Relaxed structures: amorphous Ta56Nb30Ge14 oxide

A learned potential made each cell by melting and quenching, and DFT then relaxed it at 0 K.

A cell of the glass, with its volume free (Ge4Nb9O73Ta17), relaxed in r2SCAN+rVV10:
103
Lattice="11.3064 0 0 0 11.3064 0 0 0 11.3064" pbc="T T T"
O 6.892 3.27 0.049
O 6.596 6.226 0.323
Ta 9.19 8.436 0.332
Ge 0.763 3.529 0.399
O 2.6 10.632 0.54
Ta 2.17 6.615 0.672
O 1.909 4.713 0.895
O 7 0.44 0.965
O 2.931 1.908 0.952
O 3.286 8.313 0.952
Nb 6.273 4.57 1.119
O 0.338 6.832 1.382
O 8.997 2.596 1.557
O 4.459 4.293 1.553
O 0.363 2.821 1.912
Ge 3.408 9.834 1.91
O 5.09 10.279 1.965
Ge 3.85 2.747 2.132
O 9.414 8.078 2.202
O 5.135 1.745 2.647
O 2.789 6.597 2.567
O 7.091 4.317 2.72
O 9.539 5.014 2.783
Ta 6.363 0.261 2.91
Nb 10.852 6.201 3.007
O 7.777 10.177 3.31
Ta 8.589 3.18 3.388
O 2.832 3.414 3.41
O 2.455 9.792 3.359
O 7.604 1.578 3.566
O 0.8 4.974 3.59
O 1.279 0.935 3.712
Ta 0.779 2.735 3.775
Nb 3.034 5.402 3.91
Ta 8.887 8.855 3.964
O 10.69 10.01 3.954
O 10.272 2.623 4.168
O 7.496 7.504 4.215
O 4.846 5.764 4.271
O 10.515 7.413 4.481
Nb 1.052 10.469 4.54
O 5.526 11.203 4.602
O 8.159 3.892 5.114
O 2.345 6.21 5.367
Nb 6.072 6.88 5.402
O 1.362 3.301 5.546
O 3.552 1.823 5.559
Ge 4.571 0.474 5.926
O 9.118 9.021 5.881
O 1.517 9.122 5.92
O 4.33 7.617 6.059
O 0.99 0.284 6.155
O 9.488 5.931 6.405
O 6.597 8.461 6.407
O 6.742 5.63 6.501
O 3.559 10.513 6.525
Nb 10.379 7.489 6.611
O 7.63 10.978 6.589
Ta 2.541 2.808 6.93
Ta 8.417 4.331 6.925
Nb 2.652 7.564 6.87
O 3.891 4.009 7.314
O 0.708 7.031 7.254
O 5.416 1.106 7.352
O 10.123 3.642 7.432
O 7.687 2.617 7.469
Ta 7.805 9.212 7.575
Ta 1.918 10.711 7.583
Ta 7.162 0.875 7.92
O 2.633 1.24 8.145
O 3.104 6.305 8.129
O 9.348 8.097 8.091
O 0.227 9.88 8.153
O 1.378 3.605 8.275
O 2.775 8.974 8.365
O 8.913 10.71 8.64
O 11.062 1.187 8.69
O 8.239 5.128 8.721
O 6.487 10.276 8.779
O 6.971 7.827 8.892
Ta 10.966 3.084 9.026
Ta 3.898 4.854 9.154
O 5.673 5.209 9.322
Ta 10.527 10.833 9.476
O 1.965 10.919 9.672
Nb 7.307 6.302 9.764
O 7.126 0.986 9.893
O 9.219 2.705 9.905
O 3.615 3.083 9.901
Ta 2.92 1.37 10.409
Ta 2.854 9.253 10.38
O 4.766 9.287 10.449
O 4.618 0.542 10.495
O 11.082 4.36 10.511
O 1.63 7.82 10.537
O 1.06 2.177 10.573
O 3.43 5.906 10.675
Nb 6.143 10.632 10.662
O 8.961 6.852 10.757
O 10.572 9.311 10.787
O 9.749 0.434 11.088
Ta 8.409 1.754 11.29
O 7.625 9.365 11.279

A cell of the glass, with its volume free (Ge4Nb9O73Ta17), relaxed in r2SCAN+rVV10:
103
Lattice="11.1708 0 0 0 11.1708 0 0 0 11.1708" pbc="T T T"
Nb 6.675 2.956 0.02
O 3.982 5.938 0.023
O 9.822 0.375 0.064
O 2.343 3.73 0.144
O 2.327 8.408 0.105
O 8.225 9.081 0.147
Ta 5.852 6.426 0.176
Ta 10.613 5.941 0.327
Ta 10.1 2.247 0.433
Ta 10.069 9.745 0.546
O 10.733 4.113 0.755
O 8.358 2.734 0.934
O 2.997 1.365 1.073
O 5.4 2.274 1.122
O 6.068 8.068 1.161
Ta 4.752 0.37 1.291
O 0.587 9.976 1.517
Ge 2.137 9.204 1.625
O 6.551 10.896 1.555
O 0.327 1.839 1.66
O 9.357 6.397 1.661
Nb 2.018 2.669 1.79
O 0.81 6.315 1.826
O 3.607 10.109 1.773
O 6.257 5.606 1.907
Ta 7.302 9.2 2.043
O 9.193 9.866 2.213
O 2.594 4.44 2.586
Ta 2.141 6.138 3.084
O 2.4 8.225 3.104
O 4.659 0.817 3.268
O 4.099 6.624 3.347
Ge 9.486 6.993 3.323
O 7.977 7.862 3.348
O 5.721 9.336 3.434
O 5.087 3.645 3.505
O 2.412 2.037 3.563
O 10.846 8.099 3.593
Ta 5.723 5.394 3.741
Ge 5.308 2.092 4.265
O 9.883 5.518 4.268
Nb 4.353 8.474 4.255
O 0.83 0.053 4.428
O 0.107 2.919 4.395
O 3.374 10.08 4.714
Ta 2.809 0.691 4.803
O 6.928 2.139 4.829
O 1.399 5.674 4.777
O 5.949 7.377 4.844
O 7.184 5.244 4.856
Ta 10.927 9.583 4.873
O 9.635 10.861 5.116
Ta 11.141 4.546 5.285
O 4.271 1.642 5.624
O 4.729 5.361 5.55
Nb 10.709 1.368 5.659
O 9.136 2.24 5.678
O 9.751 8.174 5.848
O 3.913 8.066 6.202
O 1.897 1.048 6.512
O 2.846 3.706 6.504
Nb 6.349 6.459 6.466
O 0.73 9.567 6.467
Nb 7.384 2.527 6.678
O 0.163 3.057 6.857
O 10.545 5.373 6.971
O 5.979 3.721 7.086
Ge 4.344 4.508 7.086
O 8.059 6.149 7.205
O 10.622 0.532 7.391
O 6.754 0.982 7.378
Ta 9.676 7.198 7.378
O 6.316 8.101 7.537
O 4.962 6.089 7.836
O 8.699 3.378 7.871
Nb 2.399 2.521 7.994
O 4.654 10.069 7.995
Nb 4.169 8.172 8.07
Ta 0.926 10.726 8.127
O 4.019 1.631 8.334
O 0.144 7.468 8.272
Ta 10.41 3.933 8.48
O 8.814 8.435 8.532
O 2.362 9.29 8.521
Ta 5.456 0.38 8.827
O 3.763 4.052 8.808
O 1.28 3.965 8.895
O 2.809 6.921 8.91
O 1.524 1.115 9.021
O 6.886 10.345 9.443
Nb 7.192 8.524 9.479
O 0.173 9.875 9.628
O 9.951 5.366 9.687
Ta 1.278 8.052 9.7
O 6.582 1.9 9.753
O 10.348 2.548 9.79
O 5.263 7.952 9.788
Ta 2.718 5.066 10.086
O 7.455 6.823 10.395
O 1.148 6.136 10.472
O 4.712 0.14 10.576
O 6.235 4.624 10.586
O 10.751 7.957 11.016

A cell of the glass, with its volume free (Ge4Nb9O73Ta17), relaxed in r2SCAN+rVV10:
103
Lattice="11.5195 0 0 0 11.5195 0 0 0 11.5195" pbc="T T T"
O 7.645 1.988 0.16
O 10.448 8.8 0.27
O 5.57 5.102 0.384
O 9.312 6.374 0.356
O 1.913 7.829 0.4
Ge 8.915 3.287 0.505
O 7.226 10.13 0.488
Ta 6.005 3.336 0.593
Nb 5.358 7.011 0.795
Nb 4.756 10.704 0.838
O 1.354 5.142 0.886
O 1.356 2.175 1.086
O 4.974 8.831 1.332
O 3.236 0.047 1.421
O 4.612 2.415 1.379
Nb 0.357 3.671 1.375
O 7.677 3.967 1.724
Ge 1.85 6.658 1.738
Ta 9.884 7.481 1.699
O 9.996 2.595 1.853
O 3.76 6.401 1.853
O 8.939 0.278 2.167
O 6.775 6.741 2.215
O 0.122 7.221 2.153
Nb 7.767 10.456 2.328
Ta 2.93 1.774 2.364
O 5.833 11.221 2.414
O 8.779 8.871 2.47
O 2.781 3.64 2.732
O 9.27 6.119 3.101
O 0.042 4.239 3.235
O 5.466 4.64 3.222
O 7.117 1.87 3.312
Nb 7.244 5.3 3.276
Ta 8.945 1.975 3.407
O 2.026 6.191 3.469
O 1.542 1.199 3.703
O 4.107 1.175 3.697
Nb 3.585 5.145 3.704
O 8.887 3.846 4.118
O 7.362 10.775 4.223
Ta 5.822 0.799 4.392
Nb 10.439 5.123 4.42
O 9.63 0.862 4.672
O 7.232 5.958 5.014
O 4.252 6.354 5.054
O 11.028 6.819 5.075
O 3.048 4.039 5.236
O 9.683 9.441 5.321
O 5.521 2.461 5.353
Ta 1.405 0.861 5.558
O 5.063 11.208 5.72
Ta 8.57 10.919 5.885
O 7.407 1.106 5.976
O 10.65 4.246 6.084
Ge 10.3 8.032 6.15
O 2.38 8.074 6.128
O 1.251 10.626 6.195
O 0.02 1.802 6.311
O 2.769 1.653 6.474
O 5.03 8.664 6.638
O 8.908 7.14 6.692
O 7.485 4.074 6.847
Ta 3.984 7.037 6.793
O 7.243 10.16 6.902
Ta 6.477 2.424 7.049
Ta 3.137 3.59 7.031
Ta 7.45 5.938 6.998
O 9.665 11.416 7.33
O 11.372 8.562 7.448
Ta 5.242 10.346 7.411
O 3.154 5.43 7.468
O 5.733 6.371 7.461
Ta 1.8 9.217 7.453
O 4.827 3.248 7.732
Ta 11.145 3.189 7.675
O 3.34 10.375 7.825
O 1.429 3.437 8.016
O 5.748 0.761 8.209
O 3.105 7.879 8.469
O 7.718 2.263 8.594
O 10.365 4.55 8.726
O 10.475 1.909 8.93
O 8.07 6.114 8.878
Ge 9.755 0.308 9.008
O 5.971 9.63 9.163
O 8.967 8.887 9.374
O 1.232 9.047 9.476
O 10.796 6.936 9.803
O 10.88 10.778 9.767
O 8.203 11.471 9.835
Ta 6.702 1.293 9.878
Nb 9.405 5.565 9.994
Ta 10.826 8.827 9.979
O 5.633 2.829 10.349
Nb 7.375 9.274 10.288
Ta 2.9 8.327 10.385
O 8.181 4.254 10.723
O 4.279 7.098 10.738
O 3.676 9.894 10.836
O 5.523 0.222 11.004
O 6.84 7.697 11.067
O 10.571 3.948 11.482

A cell of the glass, with its volume free (Ge5Nb8O70Ta16), relaxed in r2SCAN+rVV10:
99
Lattice="11.3648 0 0 0 11.3648 0 0 0 11.3648" pbc="T T T"
Ta 3.467 1.821 0.126
O 2.338 3.672 0.069
O 0.531 10.833 0.146
O 7.684 3.791 0.182
O 8.673 8.983 0.167
O 5.755 9.075 0.744
O 9.71 0.158 0.82
O 9.877 3.002 0.783
Nb 11.104 1.396 0.942
O 1.09 6.256 0.86
O 1.901 1.232 1.126
Nb 2.173 10.386 1.164
O 1.441 8.545 1.288
O 4.708 1.744 1.553
O 4.154 4.896 1.696
O 8.516 5.859 1.868
Ta 8.165 3.791 2.055
O 3.71 9.697 2.245
O 7.451 2.051 2.478
Ta 0.884 7.055 2.622
O 11.267 1.934 2.728
O 10.514 7.668 2.717
O 7.486 8.707 2.726
Ta 5.636 9.25 2.665
Ge 5.855 1.449 2.85
O 5.395 7.223 2.769
O 6.567 4.438 2.862
O 1.468 10.602 2.881
O 6.029 11.074 3.005
Nb 8.64 7.279 3.071
O 9.601 3.851 3.319
Nb 5.088 5.53 3.306
O 0.569 5.305 3.385
Ta 0.062 3.536 3.822
O 1.887 8.075 3.817
O 1.993 2.928 4.005
O 3.316 5.568 4.064
O 5.068 2.283 4.184
Nb 2.803 9.861 4.166
O 3.272 0.322 4.485
O 7.958 6.346 4.49
O 4.648 9.071 4.453
O 9.156 8.622 4.717
Ta 3.32 2.2 5.03
O 5.542 5.414 5.239
O 11.02 3.404 5.61
Ge 3.431 5.419 5.828
O 2.73 9.47 5.992
O 9.128 1.65 6.205
O 3.747 3.713 6.16
O 1.663 5.437 6.236
O 8.158 4.338 6.28
Ta 7.059 6.111 6.289
O 6.174 7.775 6.322
Nb 9.453 8.684 6.444
Ta 4.48 8.721 6.537
O 10.459 10.461 6.489
O 2.336 1.563 6.617
O 5.608 10.319 6.619
O 3.747 6.909 6.687
O 11.178 7.777 6.659
Ta 9.542 3.385 6.93
O 8.594 7.105 7.032
Ta 0.496 6.223 7.418
O 8.206 9.94 7.437
Nb 9.449 0.261 7.475
O 10.52 4.982 7.625
O 10.98 1.532 7.866
O 7.559 0.989 7.99
O 6.461 5.557 8.053
Nb 1.457 1.53 8.204
Ta 6.484 10.914 8.198
O 4.068 9.149 8.392
O 1.702 10.93 8.454
O 1.53 3.469 8.647
O 4.802 0.238 8.803
O 9.055 3.107 8.847
O 1.152 6.758 9.059
O 9.873 10.893 9.336
Ta 3.284 10.595 9.408
Ge 6.929 6.203 9.59
O 6.805 7.936 9.601
O 2.75 1.357 9.712
O 8.573 5.736 9.974
O 6.936 10.515 10.014
Ge 0.993 3.647 10.307
Ta 9.24 4.03 10.449
O 0.226 2.05 10.521
O 11.037 4.754 10.475
O 11.198 8.476 10.512
O 4.586 3.171 10.614
O 3.118 6.346 10.59
O 2.576 9.161 10.626
O 5.824 5.688 10.838
Ta 1.531 7.511 10.835
Ge 7.026 9.057 10.931
Ta 10.175 10.025 10.912
Ta 4.164 4.922 11.229
O 3.697 11.19 11.344

A cell of the glass, with its volume free (Ge4Nb9O73Ta17), relaxed in r2SCAN+rVV10:
103
Lattice="11.2324 0 0 0 11.2324 0 0 0 11.2324" pbc="T T T"
O 7.176 3.306 0.244
O 9.478 9.724 0.213
O 2.14 9.115 0.504
Ta 0.129 9.444 0.509
O 0.621 2.756 0.652
O 9.56 5.761 0.679
Ge 2.419 2.692 0.88
O 4.94 7.556 0.94
O 6.826 9.299 0.977
O 0.01 0.172 1.057
O 2.829 4.281 1.485
O 7.244 6.411 1.63
O 8.738 2.056 1.868
O 3.042 1.501 1.991
Ta 7.094 3.139 2.059
Ta 10.258 1.076 2.344
O 5.673 1.913 2.286
O 5.463 4.589 2.278
O 0.364 9.071 2.331
Nb 9.08 6.356 2.445
Ta 5.625 6.62 2.423
O 8.818 8.17 2.506
Ta 7.275 9.72 2.711
O 8.835 10.938 2.852
Ge 3.744 4.38 2.95
O 8.205 4.604 2.961
O 5.729 10.769 3.002
O 10.767 5.507 3.059
O 11.013 2.596 3.262
Ta 4.418 0.949 3.416
O 2.97 10.577 3.44
O 3.85 6.091 3.509
O 6.233 8.179 3.492
Nb 1.453 9.634 3.85
O 11.081 11.23 3.868
O 4.002 2.997 4.035
O 1.961 4.478 4.019
O 2.113 7.912 4.051
O 7.314 2.834 4.182
Ta 11.179 4.139 4.325
O 6.457 5.967 4.349
O 8.925 6.541 4.593
O 10.642 8.764 4.726
O 7.886 9.494 4.716
Ta 9.528 10.612 4.917
O 5.534 1.128 5.024
Ta 7.722 4.587 4.977
Nb 2.436 6.292 5.075
O 8.627 0.979 5.272
O 3.04 1.134 5.254
Ta 7.199 7.627 5.305
O 9.572 4.136 5.358
O 0.495 6.014 5.514
Ta 2.744 3.14 5.673
O 0.891 3.147 5.807
O 1.489 9.968 5.781
Ta 10.318 7.426 5.927
Nb 7.045 1.786 6.001
O 3.449 4.878 5.973
O 6.61 3.6 6.284
O 5.757 7.912 6.309
O 4.182 9.632 6.325
O 10.393 10.701 6.517
O 7.514 5.911 6.587
O 2.882 7.26 6.573
O 8.689 8.078 6.598
Ta 2.967 10.942 6.572
O 6.598 0.258 7.214
O 0.076 8.135 7.402
O 3.116 2.734 7.482
Nb 4.27 8.037 7.731
O 1.441 0.355 7.752
O 8.079 2.227 7.831
Ta 0.275 9.975 7.956
O 3.975 0.464 8.157
O 5.205 6.415 8.161
O 2.499 9.348 8.211
Ta 7.084 6.055 8.466
O 5.586 9.221 8.511
O 9.775 10.14 8.734
Nb 5.781 11.204 8.82
O 9.069 6.335 8.868
Nb 2.455 1.767 9.018
O 0.627 2.31 9.068
O 7.022 4.387 9.117
Ta 7.908 2.645 9.631
O 6.261 1.555 9.665
O 3.931 8.033 9.797
O 6.884 7.347 9.95
O 0.739 9.973 9.883
O 7.19 10.221 9.9
O 0.582 5.017 10.027
O 9.575 3.751 10.077
Ge 8.862 10.656 10.117
Nb 2.838 9.719 10.166
O 2.557 0.393 10.308
O 8.956 1.149 10.347
Ge 0.027 3.343 10.316
Ta 10.294 6.123 10.268
O 2.984 2.892 10.439
O 4.698 10.326 10.585
Nb 5.771 8.63 10.695
O 11.07 7.703 10.834

A cell of the glass, with its volume free (Ge4Nb9O68Ta15), relaxed in r2SCAN+rVV10:
96
Lattice="11.1536 0 0 0 11.1536 0 0 0 11.1536" pbc="T T T"
O 0.499 0.553 0.032
O 4.579 7.196 0.101
O 4.756 9.752 0.142
O 9.194 10.614 0.071
O 7.301 8.646 0.162
Nb 11.031 9.964 0.547
Nb 8.262 1.208 0.604
O 6.695 2.405 0.638
O 10.076 8.174 0.57
O 9.882 4.984 0.765
Ta 5.841 8.135 1.127
Ta 10.309 6.634 1.55
O 2.848 8.744 1.636
O 3.477 5.38 1.739
O 1.486 2.144 1.889
O 6.708 6.651 1.943
O 7.159 0.153 2.084
O 9.237 1.913 2.121
O 0.89 6.865 2.088
O 0.431 9.819 2.236
O 5.521 8.989 2.797
O 8.029 4.384 2.943
O 9.437 6.845 3.167
Ta 1.806 8.264 3.18
Ge 6.873 5.638 3.344
O 8.152 9.13 3.529
Ta 6.621 10.361 3.529
Ta 1.594 2.7 3.646
O 3.464 3.161 3.583
O 1.398 4.552 3.638
Nb 3.399 5.072 3.576
Ta 8.974 2.94 3.698
O 5.317 5.1 3.847
O 2.93 7.022 3.906
O 4.985 0.24 4.065
O 7.568 1.894 4.334
O 10.795 2.423 4.308
O 0.221 8.159 4.337
O 2.489 9.754 4.274
Nb 9.534 8.32 4.56
O 7.419 6.369 4.856
O 2.285 1.371 4.961
Nb 3.505 10.974 5.138
O 9.924 10.13 5.326
O 7.211 10.569 5.404
O 9.136 3.861 5.511
O 3.176 5.12 5.728
Ge 7.463 1.037 5.888
O 4.733 9.803 6.167
O 9.23 7.673 6.274
O 9.054 1.297 6.549
Ta 10.383 2.827 6.539
O 1.081 3.308 6.481
Ta 7.196 5.961 6.694
O 6.093 1.514 6.796
O 3.53 7.605 6.918
O 2.817 0.087 6.974
O 0.243 1 7.058
O 6.285 4.357 7.092
Ta 10.29 10.601 7.074
O 3.791 2.841 7.212
Nb 2.653 6.033 7.199
Nb 2.181 1.822 7.262
O 0.765 6.462 7.263
O 6.054 7.257 7.281
Ge 5.458 2.901 7.615
O 8.718 5.875 7.722
O 11.055 9.022 7.689
Ta 4.871 8.866 7.756
Ta 10.244 7.137 8.006
O 10.044 3.467 8.211
O 8.933 10.661 8.377
O 6.571 9.183 8.699
O 4.665 10.826 8.708
O 3.384 5.381 8.832
O 1.895 1.831 9.05
O 9.183 8.188 9.242
O 3.614 8.609 9.155
O 5.694 2.51 9.322
O 10.558 5.881 9.454
Ta 8.043 9.604 9.744
O 7.954 4.395 9.949
Nb 9.908 4.186 10.095
Ta 5.015 0.229 10.37
O 6.965 0.16 10.42
Ge 6.533 3.588 10.517
O 9.122 2.239 10.573
O 0.318 3.287 10.607
O 1.224 9.267 10.563
O 5.414 4.846 10.839
O 2.16 6.709 10.782
Ta 3.563 5.309 10.881
Ta 2.891 8.419 10.896
O 2.818 3.657 11.01
O 3.478 1.101 11.051
Nb 1.704 2.018 11.06
